Relaxed surfaces of WAlO4 (C2/m)

Miller indices refer to the conventional cell with roughly a = 9.1 Å, b = 5.7 Å, c = 4.5 Å, beta = 92.3°. A slab's termination, or an adsorbate's site, needn't be the most stable one. Unless it was free, the lattice is the bulk crystal's, which may come from another functional.

A (20-1) slab (8 Al, 32 O and 8 W atoms), relaxed in r2SCAN:
48
Lattice="5.7198 0 0 -2.8599 6.3146 0 0 0 27.5776" pbc="T T F"
O 0.808 6.037 7.225
O 0.808 0.2 7.428
W 2.354 0.114 8.587
W 4.982 0.115 8.587
O -0.662 2.054 8.595
O 2.279 2.054 8.595
O -0.621 4.43 8.665
O 2.238 4.431 8.665
Al 0.808 3.244 8.812
Al 3.668 3.299 8.986
O 0.808 0.022 9.962
O 3.668 0.035 10.095
O 0.808 3.143 10.605
O 3.668 3.183 10.793
Al -2.052 6.294 11.816
Al 3.668 0.035 12.014
O 2.222 1.266 11.994
O 5.114 1.266 11.994
O -0.597 5.066 11.983
O 2.213 5.066 11.983
W -0.496 3.166 12.095
W 2.113 3.166 12.095
O 3.668 3.154 13.383
O 0.808 3.186 13.576
O -2.052 6.298 13.75
O 3.668 0.016 13.943
W 2.113 0.003 15.23
W 5.223 0.003 15.231
O -0.606 1.903 15.332
O 2.222 1.903 15.332
Al 3.668 3.134 15.312
O -0.647 4.419 15.342
O 2.263 4.419 15.342
Al 0.808 3.19 15.51
O 0.808 6.301 16.533
O 0.808 0.026 16.721
O 3.668 3.135 17.231
O 0.808 3.148 17.363
Al 0.808 6.186 18.339
Al -2.052 6.242 18.514
O 2.279 1.116 18.731
O 5.057 1.116 18.731
W -0.738 3.057 18.739
W 2.354 3.057 18.739
O -0.623 5.055 18.661
O 2.238 5.055 18.661
O 0.808 2.97 19.897
O 3.668 3.447 20.101
